Relaxed structures from a DFT study of CF3COOH adsorbed on bare Cu(111)

They can include metastable forms and reference structures, such as a clean host or a free molecule. Learned potentials proposed many of the starting structures, and made any amorphous part.

A slab (C2Cu64F3HO2), relaxed in r2SCAN+rVV10 with the first 32 atoms held:
72
Lattice="10.07 0 0 -5.035 8.7209 0 0 0 27" pbc="T T F"
Cu 0 1.454 5
Cu 2.518 1.454 5
Cu 5.035 1.454 5
Cu 7.553 1.454 5
Cu -1.259 3.634 5
Cu 1.259 3.634 5
Cu 3.776 3.634 5
Cu 6.294 3.634 5
Cu -2.518 5.814 5
Cu 0 5.814 5
Cu 2.518 5.814 5
Cu 5.035 5.814 5
Cu -3.776 7.994 5
Cu -1.259 7.994 5
Cu 1.259 7.994 5
Cu 3.776 7.994 5
Cu 1.259 0.727 7.056
Cu 3.776 0.727 7.056
Cu 6.294 0.727 7.056
Cu 8.811 0.727 7.056
Cu 0 2.907 7.056
Cu 2.518 2.907 7.056
Cu 5.035 2.907 7.056
Cu 7.553 2.907 7.056
Cu -1.259 5.087 7.056
Cu 1.259 5.087 7.056
Cu 3.776 5.087 7.056
Cu 6.294 5.087 7.056
Cu -2.518 7.267 7.056
Cu 0 7.267 7.056
Cu 2.518 7.267 7.056
Cu 5.035 7.267 7.056
Cu 2.482 0.022 9.093
Cu 4.997 0.024 9.087
Cu 7.53 0.015 9.119
Cu 10.02 0.015 9.125
Cu 1.224 2.202 9.094
Cu 3.74 2.202 9.096
Cu 6.255 2.2 9.091
Cu 8.774 2.202 9.094
Cu -0.037 4.382 9.1
Cu 2.481 4.377 9.089
Cu 4.997 4.38 9.092
Cu 7.516 4.381 9.096
Cu -1.294 6.562 9.098
Cu 1.22 6.561 9.083
Cu 3.74 6.578 9.119
Cu 6.258 6.561 9.094
Cu -0.04 1.501 11.111
Cu 2.474 1.481 11.125
Cu 4.989 1.479 11.123
Cu 7.497 1.498 11.113
Cu -1.305 3.666 11.13
Cu 1.214 3.661 11.134
Cu 3.73 3.66 11.126
Cu 6.247 3.659 11.129
Cu -2.558 5.838 11.127
Cu -0.044 5.843 11.136
Cu 2.455 5.827 11.1
Cu 4.999 5.823 11.112
Cu -3.8 8.016 11.111
Cu -1.303 8.022 11.131
Cu 1.191 8.014 11.104
Cu 3.722 8.015 11.245
H 1.848 6.917 13.141
O 3.916 8.117 13.353
O 2.075 7.033 14.11
C 3.199 7.681 14.234
C 3.584 7.854 15.72
F 4.694 8.569 15.832
F 3.784 6.653 16.275
F 2.601 8.47 16.383

A slab (C2Cu64F3HO2), relaxed in r2SCAN+rVV10 with the first 32 atoms held:
72
Lattice="10.07 0 0 -5.035 8.7209 0 0 0 27" pbc="T T F"
Cu 0 1.454 5
Cu 2.518 1.454 5
Cu 5.035 1.454 5
Cu 7.553 1.454 5
Cu -1.259 3.634 5
Cu 1.259 3.634 5
Cu 3.776 3.634 5
Cu 6.294 3.634 5
Cu -2.518 5.814 5
Cu 0 5.814 5
Cu 2.518 5.814 5
Cu 5.035 5.814 5
Cu -3.776 7.994 5
Cu -1.259 7.994 5
Cu 1.259 7.994 5
Cu 3.776 7.994 5
Cu 1.259 0.727 7.056
Cu 3.776 0.727 7.056
Cu 6.294 0.727 7.056
Cu 8.811 0.727 7.056
Cu 0 2.907 7.056
Cu 2.518 2.907 7.056
Cu 5.035 2.907 7.056
Cu 7.553 2.907 7.056
Cu -1.259 5.087 7.056
Cu 1.259 5.087 7.056
Cu 3.776 5.087 7.056
Cu 6.294 5.087 7.056
Cu -2.518 7.267 7.056
Cu 0 7.267 7.056
Cu 2.518 7.267 7.056
Cu 5.035 7.267 7.056
Cu 2.482 0.023 9.091
Cu 4.998 0.023 9.092
Cu 7.529 0.014 9.125
Cu 10.021 0.014 9.123
Cu 1.225 2.202 9.093
Cu 3.74 2.203 9.097
Cu 6.255 2.201 9.092
Cu 8.775 2.201 9.096
Cu -0.036 4.382 9.1
Cu 2.482 4.377 9.087
Cu 4.998 4.378 9.085
Cu 7.515 4.381 9.097
Cu -1.295 6.563 9.098
Cu 1.221 6.562 9.092
Cu 3.739 6.579 9.112
Cu 6.259 6.562 9.09
Cu -0.036 1.499 11.11
Cu 2.474 1.481 11.126
Cu 4.986 1.482 11.124
Cu 7.497 1.5 11.111
Cu -1.305 3.665 11.129
Cu 1.215 3.661 11.132
Cu 3.731 3.664 11.132
Cu 6.245 3.662 11.13
Cu -2.562 5.839 11.128
Cu -0.048 5.84 11.129
Cu 2.464 5.823 11.102
Cu 4.998 5.822 11.101
Cu -3.801 8.016 11.112
Cu -1.305 8.022 11.13
Cu 1.192 8.015 11.114
Cu 3.732 8.009 11.244
H 3.739 5.848 13.142
O 3.739 8.238 13.354
O 3.743 6.102 14.111
C 3.744 7.4 14.235
C 3.744 7.819 15.722
F 8.832 0.418 15.832
F 4.797 7.288 16.349
F 2.629 7.378 16.315

A slab (C2Cu64F3HO2), relaxed in r2SCAN+rVV10 with the first 32 atoms held:
72
Lattice="10.07 0 0 -5.035 8.7209 0 0 0 27" pbc="T T F"
Cu 0 1.454 5
Cu 2.518 1.454 5
Cu 5.035 1.454 5
Cu 7.553 1.454 5
Cu -1.259 3.634 5
Cu 1.259 3.634 5
Cu 3.776 3.634 5
Cu 6.294 3.634 5
Cu -2.518 5.814 5
Cu 0 5.814 5
Cu 2.518 5.814 5
Cu 5.035 5.814 5
Cu -3.776 7.994 5
Cu -1.259 7.994 5
Cu 1.259 7.994 5
Cu 3.776 7.994 5
Cu 1.259 0.727 7.056
Cu 3.776 0.727 7.056
Cu 6.294 0.727 7.056
Cu 8.811 0.727 7.056
Cu 0 2.907 7.056
Cu 2.518 2.907 7.056
Cu 5.035 2.907 7.056
Cu 7.553 2.907 7.056
Cu -1.259 5.087 7.056
Cu 1.259 5.087 7.056
Cu 3.776 5.087 7.056
Cu 6.294 5.087 7.056
Cu -2.518 7.267 7.056
Cu 0 7.267 7.056
Cu 2.518 7.267 7.056
Cu 5.035 7.267 7.056
Cu 2.482 0.02 9.097
Cu 4.995 0.022 9.084
Cu 7.516 0.023 9.091
Cu 10.036 0.022 9.094
Cu 1.223 2.199 9.094
Cu 3.739 2.2 9.093
Cu 6.257 2.2 9.096
Cu 8.775 2.201 9.099
Cu -0.038 4.38 9.091
Cu 2.479 4.397 9.125
Cu 4.999 4.381 9.095
Cu 7.517 4.383 9.097
Cu -1.298 6.565 9.084
Cu 1.237 6.554 9.113
Cu 3.726 6.556 9.125
Cu 6.258 6.563 9.093
Cu -0.046 1.481 11.132
Cu 2.473 1.477 11.126
Cu 4.989 1.477 11.129
Cu 7.505 1.483 11.13
Cu 1.198 3.646 11.112
Cu 3.742 3.642 11.111
Cu -1.308 3.66 11.13
Cu 6.253 3.657 11.127
Cu -2.561 5.842 11.129
Cu -0.067 5.841 11.102
Cu 5.011 5.839 11.111
Cu -3.819 8.022 11.126
Cu -1.3 8.018 11.13
Cu 1.201 8.039 11.103
Cu 3.735 8.041 11.112
Cu 2.462 5.847 11.245
H 0.578 6.928 13.146
O 2.651 5.736 13.357
O 0.794 6.792 14.113
C 1.917 6.141 14.238
C 2.255 5.886 15.723
F 3.466 5.359 15.839
F 1.361 5.035 16.241
F 2.209 7.025 16.417

A slab (C2Cu64F3HO2), relaxed in r2SCAN+rVV10 with the first 32 atoms held:
72
Lattice="10.07 0 0 -5.035 8.7209 0 0 0 27" pbc="T T F"
Cu 0 1.454 5
Cu 2.518 1.454 5
Cu 5.035 1.454 5
Cu 7.553 1.454 5
Cu -1.259 3.634 5
Cu 1.259 3.634 5
Cu 3.776 3.634 5
Cu 6.294 3.634 5
Cu -2.518 5.814 5
Cu 0 5.814 5
Cu 2.518 5.814 5
Cu 5.035 5.814 5
Cu -3.776 7.994 5
Cu -1.259 7.994 5
Cu 1.259 7.994 5
Cu 3.776 7.994 5
Cu 1.259 0.727 7.056
Cu 3.776 0.727 7.056
Cu 6.294 0.727 7.056
Cu 8.811 0.727 7.056
Cu 0 2.907 7.056
Cu 2.518 2.907 7.056
Cu 5.035 2.907 7.056
Cu 7.553 2.907 7.056
Cu -1.259 5.087 7.056
Cu 1.259 5.087 7.056
Cu 3.776 5.087 7.056
Cu 6.294 5.087 7.056
Cu -2.518 7.267 7.056
Cu 0 7.267 7.056
Cu 2.518 7.267 7.056
Cu 5.035 7.267 7.056
Cu 2.482 0.02 9.09
Cu 4.998 0.022 9.097
Cu 7.516 0.021 9.096
Cu 10.033 0.036 9.124
Cu 1.207 2.194 9.112
Cu 3.742 2.204 9.085
Cu 6.256 2.204 9.092
Cu 8.787 2.194 9.125
Cu -0.038 4.383 9.091
Cu 2.485 4.384 9.087
Cu 4.997 4.381 9.097
Cu 7.513 4.381 9.092
Cu -1.296 6.562 9.098
Cu 1.222 6.561 9.1
Cu 3.741 6.56 9.093
Cu 6.256 6.561 9.091
Cu 2.491 1.482 11.103
Cu 4.985 1.482 11.13
Cu 7.483 1.478 11.111
Cu -1.311 3.682 11.113
Cu 1.224 3.677 11.1
Cu 3.727 3.658 11.133
Cu 6.244 3.663 11.124
Cu -2.565 5.841 11.13
Cu -0.047 5.843 11.129
Cu 2.472 5.839 11.132
Cu 4.989 5.838 11.126
Cu -3.808 8.006 11.114
Cu -1.303 8.021 11.128
Cu 1.207 8.019 11.129
Cu 3.719 8.003 11.111
Cu -0.036 1.486 11.243
H 1.833 2.564 13.144
O -0.252 1.395 13.353
O 1.599 2.46 14.112
C 0.465 1.829 14.235
C 0.072 1.668 15.72
F 8.995 1.012 15.828
F -0.062 2.872 16.286
F 1.022 0.993 16.375

A slab (C2Cu64F3HO2), relaxed in rev-vdW-DF2 with the first 32 atoms held:
72
Lattice="10.204 0 0 -5.102 8.8369 0 0 0 27.3591" pbc="T T F"
Cu 0 1.473 5.066
Cu 2.551 1.473 5.066
Cu 5.102 1.473 5.066
Cu 7.653 1.473 5.066
Cu -1.276 3.682 5.066
Cu 1.276 3.682 5.066
Cu 3.826 3.682 5.066
Cu 6.378 3.682 5.066
Cu -2.551 5.891 5.066
Cu 0 5.891 5.066
Cu 2.551 5.891 5.066
Cu 5.102 5.891 5.066
Cu -3.826 8.1 5.066
Cu -1.276 8.1 5.066
Cu 1.276 8.1 5.066
Cu 3.826 8.1 5.066
Cu 1.276 0.737 7.15
Cu 3.826 0.737 7.15
Cu 6.378 0.737 7.15
Cu 8.928 0.737 7.15
Cu 0 2.946 7.15
Cu 2.551 2.946 7.15
Cu 5.102 2.946 7.15
Cu 7.653 2.946 7.15
Cu -1.276 5.155 7.15
Cu 1.276 5.155 7.15
Cu 3.826 5.155 7.15
Cu 6.378 5.155 7.15
Cu -2.551 7.364 7.15
Cu 0 7.364 7.15
Cu 2.552 7.364 7.15
Cu 5.102 7.364 7.15
Cu 2.518 0.021 9.211
Cu 5.067 0.022 9.205
Cu 7.633 0.013 9.237
Cu 10.157 0.013 9.242
Cu 1.244 2.229 9.211
Cu 3.793 2.229 9.215
Cu 6.342 2.228 9.209
Cu 8.895 2.229 9.212
Cu -0.034 4.439 9.218
Cu 2.518 4.434 9.207
Cu 5.067 4.436 9.21
Cu 7.619 4.437 9.215
Cu -1.308 6.647 9.216
Cu 1.24 6.646 9.202
Cu 6.345 6.646 9.212
Cu 3.794 6.663 9.237
Cu 2.494 5.903 11.248
Cu -0.034 1.517 11.258
Cu 2.513 1.498 11.273
Cu 5.061 1.495 11.271
Cu 7.604 1.514 11.261
Cu -1.316 3.711 11.278
Cu 1.236 3.707 11.281
Cu 3.785 3.705 11.274
Cu 6.336 3.705 11.277
Cu -2.586 5.912 11.275
Cu -0.039 5.918 11.284
Cu 5.071 5.899 11.259
Cu -3.846 8.12 11.258
Cu -1.314 8.126 11.279
Cu 1.215 8.117 11.252
Cu 3.777 8.119 11.389
H 1.906 7.02 13.322
O 3.978 8.23 13.559
O 2.124 7.13 14.303
C 3.253 7.787 14.44
C 3.627 7.958 15.938
F 4.743 8.684 16.061
F 3.831 6.747 16.498
F 2.63 8.575 16.602

A slab (C2Cu64F3HO2), relaxed in vdW-DF2 with the first 32 atoms held:
72
Lattice="10.6168 0 0 -5.3084 9.1944 0 0 0 28.4661" pbc="T T F"
Cu 0 1.533 5.271
Cu 2.655 1.533 5.271
Cu 5.308 1.533 5.271
Cu 7.963 1.533 5.271
Cu -1.327 3.831 5.271
Cu 1.327 3.831 5.271
Cu 3.981 3.831 5.271
Cu 6.636 3.831 5.271
Cu -2.655 6.13 5.271
Cu 0 6.13 5.271
Cu 2.655 6.13 5.271
Cu 5.308 6.13 5.271
Cu -3.981 8.428 5.271
Cu -1.327 8.428 5.271
Cu 1.327 8.428 5.271
Cu 3.981 8.428 5.271
Cu 1.327 0.766 7.439
Cu 3.981 0.766 7.439
Cu 6.636 0.766 7.439
Cu 9.289 0.766 7.439
Cu 0 3.065 7.439
Cu 2.655 3.065 7.439
Cu 5.308 3.065 7.439
Cu 7.963 3.065 7.439
Cu -1.327 5.363 7.439
Cu 1.327 5.363 7.439
Cu 3.981 5.363 7.439
Cu 6.636 5.363 7.439
Cu -2.655 7.662 7.439
Cu 0 7.662 7.439
Cu 2.655 7.662 7.439
Cu 5.308 7.662 7.439
Cu 2.632 0.014 9.584
Cu 5.284 0.016 9.58
Cu 7.947 0.01 9.6
Cu 10.585 0.009 9.607
Cu 1.305 2.312 9.584
Cu 3.958 2.312 9.588
Cu 6.61 2.312 9.583
Cu 9.266 2.313 9.585
Cu -0.024 4.611 9.589
Cu 2.631 4.607 9.581
Cu 5.285 4.609 9.583
Cu 7.939 4.61 9.587
Cu -1.35 6.909 9.588
Cu 1.301 6.908 9.575
Cu 3.959 6.919 9.601
Cu 6.613 6.909 9.585
Cu 2.632 1.546 11.74
Cu 5.285 1.544 11.739
Cu -0.019 1.56 11.727
Cu 7.932 1.558 11.729
Cu -1.351 3.848 11.743
Cu 1.304 3.845 11.744
Cu 3.957 3.845 11.74
Cu 6.611 3.844 11.742
Cu -2.674 6.141 11.741
Cu -0.023 6.145 11.748
Cu 2.618 6.136 11.721
Cu 5.291 6.131 11.727
Cu -3.989 8.439 11.726
Cu -1.349 8.442 11.744
Cu 1.289 8.434 11.723
Cu 3.953 8.439 11.802
H 2.058 7.347 14.075
O 4.139 8.538 14.359
O 2.248 7.433 15.044
C 3.404 8.091 15.218
C 3.724 8.223 16.741
F 4.871 8.918 16.929
F 3.872 6.983 17.301
F 2.712 8.871 17.391
